Relaxed structures: P63/mmc ScAl3C3(0001) on Fd-3m Ge(111)

4 cells of ScAl3C3(0001) on 3 of Ge(111), with [2-1-10] along [1-21]; the film is strained by +3.7% and +3.7% in the plane and −1.4% along its normal. The learned potential PET-MAD placed the film on the substrate, for up to three pairs of terminations. DFT then relaxed up to 6 Å on each side of the interface, with the rest of the substrate held and the rest of the film rigid, and the same atoms of each slab alone.

The interface (36 Al, 36 C, 42 Ge, 3 H and 12 Sc atoms), relaxed in r2SCAN+rVV10:
129
Lattice="0 6.9296 0 -6.0012 -3.4648 0 0 0 61.44" pbc="T T F"
H -5.991 1.156 6.888
H -1.99 1.156 6.888
H -3.99 4.621 6.888
Ge -5.992 1.157 8.43
Ge -1.992 1.157 8.43
Ge -3.992 4.622 8.43
Ge -5.993 -1.153 9.209
Ge -3.993 2.312 9.209
Ge -1.992 5.776 9.209
Ge -5.994 -1.154 11.654
Ge -3.993 2.311 11.654
Ge -1.993 5.775 11.654
Ge -3.994 0.001 12.476
Ge -5.994 3.465 12.476
Ge -1.993 3.465 12.476
Ge -4.001 0 14.925
Ge 0 0 14.925
Ge -2 3.465 14.925
Ge -4.001 -2.31 15.742
Ge -2 1.155 15.742
Ge 0 4.62 15.742
Ge -4.001 -2.31 18.192
Ge -2 1.155 18.192
Ge 0 4.62 18.192
Ge -2 -1.155 19.008
Ge -4.001 2.31 19.008
Ge 0 2.31 19.008
Ge -2 -1.155 21.458
Ge -4.001 2.31 21.458
Ge 0 2.31 21.458
Ge -4.001 0 22.275
Ge 0 0 22.275
Ge -2 3.465 22.275
Ge -4.029 0.035 24.736
Ge -2.003 3.425 24.725
Ge -0.02 6.91 24.731
Ge -3.998 -2.295 25.434
Ge -1.998 1.12 25.596
Ge -0.063 4.612 25.593
Ge -4.058 -2.104 27.846
Ge -1.971 1.208 28.075
Ge -0.09 4.602 28.081
Ge -4.07 2.44 28.419
Ge -5.998 -1.139 29.127
Ge -2.055 -1.105 29.167
Sc -3.942 0.742 30.534
Sc -3.926 4.074 30.587
C -2.646 -1.071 31.259
C -2.86 2.391 31.801
C -5.653 -2.805 31.92
C -5.648 0.674 31.902
Al -1.632 0.679 32.224
Al -1.618 4.108 32.227
Al -4.97 -1.059 32.439
Al -4.882 2.391 32.475
Al -2.771 2.395 34.153
Al -5.766 -2.815 34.327
C -1.775 0.645 34.307
Al -5.763 0.681 34.335
C -1.772 4.145 34.307
C -4.749 -1.068 34.386
C -4.761 2.398 34.422
Al -2.757 -1.07 34.5
Al -4.767 -1.069 36.349
Al -1.767 0.664 36.349
Al -4.767 2.396 36.349
Al -1.767 4.128 36.349
C -5.767 -2.8 37.029
C -2.767 -1.068 37.029
C -5.767 0.664 37.029
C -2.767 2.397 37.029
Sc -3.767 0.664 38.476
Sc -0.766 2.396 38.476
Sc -3.767 4.129 38.476
Sc -0.766 5.861 38.476
C -4.766 -1.069 39.925
C -1.766 0.664 39.925
C -4.766 2.396 39.925
C -1.766 4.129 39.925
Al -5.766 -2.801 40.601
Al -2.765 -1.069 40.601
Al -5.766 0.664 40.601
Al -2.765 2.396 40.601
C -5.768 -2.802 42.588
Al -4.768 -1.07 42.585
C -2.768 -1.069 42.588
C -5.768 0.663 42.588
Al -1.768 0.663 42.585
Al -4.768 2.395 42.585
C -2.768 2.395 42.588
Al -1.768 4.128 42.585
Al -5.766 -2.801 44.574
Al -2.765 -1.069 44.574
Al -5.766 0.663 44.574
Al -2.765 2.396 44.574
C -4.767 -1.07 45.253
C -1.767 0.662 45.253
C -4.767 2.395 45.253
C -1.767 4.127 45.253
Sc -3.766 0.664 46.701
Sc -0.765 2.396 46.701
Sc -3.766 4.129 46.701
Sc -0.765 5.861 46.701
C -5.768 -2.801 48.151
C -2.767 -1.069 48.151
C -5.768 0.664 48.151
C -2.767 2.396 48.151
Al -4.767 -1.067 48.828
Al -1.766 0.665 48.828
Al -4.767 2.398 48.828
Al -1.766 4.13 48.828
Al -2.766 -1.069 50.807
C -1.762 0.663 50.773
Al -2.766 2.396 50.807
C -1.762 4.128 50.773
Al -5.765 -2.802 50.87
C -4.768 -1.07 50.871
Al -5.765 0.663 50.87
C -4.768 2.394 50.871
Al -1.911 0.665 52.72
Al -1.911 4.13 52.72
Al -4.631 -1.072 52.945
Al -4.631 2.393 52.945
C -2.652 -1.067 53.327
C -2.652 2.397 53.327
C -5.902 -2.8 53.544
C -5.902 0.665 53.544
Sc -0.9 2.4 54.544
Sc -0.9 5.865 54.544

The strained slab of P63/mmc ScAl3C3(0001) alone (36 Al, 36 C and 12 Sc atoms), relaxed in r2SCAN+rVV10:
84
Lattice="0 6.9296 0 -6.0012 -3.4648 0 0 0 38.4" pbc="T T F"
Sc -3.88 0.673 7.262
Sc -3.88 4.138 7.262
C -2.892 -1.059 8.205
C -2.892 2.405 8.205
C -5.678 -2.792 8.432
C -5.678 0.673 8.432
Al -1.637 0.674 8.861
Al -1.637 4.138 8.861
Al -4.931 -1.059 9.054
Al -4.931 2.406 9.054
C -1.784 0.673 10.921
C -1.784 4.138 10.921
Al -5.778 -2.792 10.987
C -4.778 -1.059 11.012
Al -2.786 -1.059 10.96
Al -5.778 0.673 10.987
C -4.778 2.406 11.012
Al -2.786 2.406 10.96
Al -4.782 -1.059 12.961
Al -1.781 0.673 12.961
Al -4.782 2.405 12.961
Al -1.781 4.138 12.961
C -5.782 -2.791 13.641
C -2.781 -1.059 13.641
C -5.782 0.674 13.641
C -2.781 2.406 13.641
Sc -3.781 0.673 15.088
Sc -0.781 2.405 15.088
Sc -3.781 4.138 15.088
Sc -0.781 5.87 15.088
C -4.781 -1.059 16.537
C -1.78 0.673 16.537
C -4.781 2.405 16.537
C -1.78 4.138 16.537
Al -5.78 -2.792 17.213
Al -2.78 -1.06 17.213
Al -5.78 0.673 17.213
Al -2.78 2.405 17.213
C -5.783 -2.793 19.2
Al -4.783 -1.06 19.197
C -2.782 -1.06 19.2
C -5.783 0.672 19.2
Al -1.782 0.672 19.197
Al -4.783 2.405 19.197
C -2.782 2.405 19.2
Al -1.782 4.137 19.197
Al -5.78 -2.792 21.186
Al -2.78 -1.06 21.186
Al -5.78 0.673 21.186
Al -2.78 2.405 21.186
C -4.782 -1.061 21.865
C -1.781 0.672 21.865
C -4.782 2.404 21.865
C -1.781 4.137 21.865
Sc -3.78 0.673 23.313
Sc -0.78 2.406 23.313
Sc -3.78 4.138 23.313
Sc -0.78 5.87 23.313
C -5.782 -2.792 24.763
C -2.782 -1.06 24.763
C -5.782 0.673 24.763
C -2.782 2.405 24.763
Al -4.782 -1.058 25.439
Al -1.781 0.675 25.439
Al -4.782 2.407 25.439
Al -1.781 4.139 25.439
Al -2.781 -1.059 27.418
C -1.777 0.672 27.385
Al -2.781 2.405 27.418
C -1.777 4.137 27.385
Al -5.78 -2.793 27.482
C -4.782 -1.061 27.483
Al -5.78 0.672 27.482
C -4.782 2.404 27.483
Al -1.926 0.674 29.331
Al -1.926 4.139 29.331
Al -4.646 -1.062 29.557
Al -4.646 2.402 29.557
C -2.667 -1.058 29.938
C -2.667 2.407 29.938
C -5.917 -2.791 30.156
C -5.917 0.674 30.156
Sc -0.914 2.409 31.156
Sc -0.914 5.874 31.156
